Relaxed structures: Fm-3m GeTe(111) on P63mc ZnS(10-10) [4H polytype]

6 cells of GeTe(111) on 2 of ZnS(10-10), with [1-21] along [1-210]; the film is strained by +4.3% and −1.5% in the plane and −1.0% along its normal. The learned potential PET-MAD placed the film on the substrate, for up to three pairs of terminations. DFT then relaxed up to 6 Å on each side of the interface, with the rest of the substrate held and the rest of the film rigid, and the same atoms of each slab alone.

The strained slab of Fm-3m GeTe(111) alone (42 Ge and 42 Te atoms), relaxed in r2SCAN+rVV10:
84
Lattice="7.5918 0 0 0 12.425 0 0 0 38.4" pbc="T T F"
Ge 2.634 0.771 7.588
Ge 2.634 4.913 7.588
Ge 2.634 9.055 7.588
Te 0.265 0.772 8.934
Te 3.923 2.842 8.928
Te 0.265 4.913 8.934
Te 3.923 6.984 8.928
Te 0.265 9.055 8.934
Te 3.923 11.126 8.928
Ge 1.421 2.842 10.461
Ge 1.421 6.984 10.461
Ge 1.421 11.126 10.461
Ge 5.189 0.772 10.943
Ge 5.189 4.914 10.943
Ge 5.189 9.055 10.943
Te 6.546 2.843 12.379
Te 6.546 6.985 12.379
Te 6.546 11.126 12.379
Te 2.824 0.772 12.451
Te 2.824 4.914 12.451
Te 2.824 9.056 12.451
Ge 0.288 0.772 14.101
Ge 4.084 2.843 14.101
Ge 0.288 4.914 14.101
Ge 4.084 6.985 14.101
Ge 0.288 9.056 14.101
Ge 4.084 11.126 14.101
Te 5.349 0.772 15.799
Te 1.553 2.843 15.799
Te 5.349 4.914 15.799
Te 1.553 6.985 15.799
Te 5.349 9.056 15.799
Te 1.553 11.126 15.799
Ge 2.818 0.772 17.498
Ge 6.614 2.843 17.498
Ge 2.818 4.914 17.498
Ge 6.614 6.985 17.498
Ge 2.818 9.056 17.498
Ge 6.614 11.126 17.498
Te 0.288 0.772 19.197
Te 4.084 2.843 19.197
Te 0.288 4.914 19.197
Te 4.084 6.985 19.197
Te 0.288 9.056 19.197
Te 4.084 11.126 19.197
Ge 5.349 0.772 20.896
Ge 1.553 2.843 20.896
Ge 5.349 4.914 20.896
Ge 1.553 6.985 20.896
Ge 5.349 9.056 20.896
Ge 1.553 11.126 20.896
Te 2.818 0.772 22.595
Te 6.614 2.843 22.595
Te 2.818 4.914 22.595
Te 6.614 6.985 22.595
Te 2.818 9.056 22.595
Te 6.614 11.126 22.595
Ge 0.288 0.772 24.294
Ge 4.084 2.843 24.294
Ge 0.288 4.914 24.294
Ge 4.084 6.985 24.294
Ge 0.288 9.056 24.294
Ge 4.084 11.126 24.294
Te 5.322 0.774 25.942
Te 5.322 4.916 25.942
Te 5.322 9.058 25.942
Te 1.665 2.843 26.067
Te 1.665 6.984 26.067
Te 1.665 11.126 26.067
Ge 3.008 0.771 27.509
Ge 3.008 4.913 27.509
Ge 3.008 9.054 27.509
Ge 6.783 2.85 28.054
Ge 6.783 6.992 28.054
Ge 6.783 11.133 28.054
Te 0.336 0.776 29.573
Te 4.301 2.85 29.631
Te 0.336 4.918 29.573
Te 4.301 6.992 29.631
Te 0.336 9.06 29.573
Te 4.301 11.133 29.631
Ge 5.555 0.778 31.005
Ge 5.555 4.92 31.005
Ge 5.555 9.062 31.005
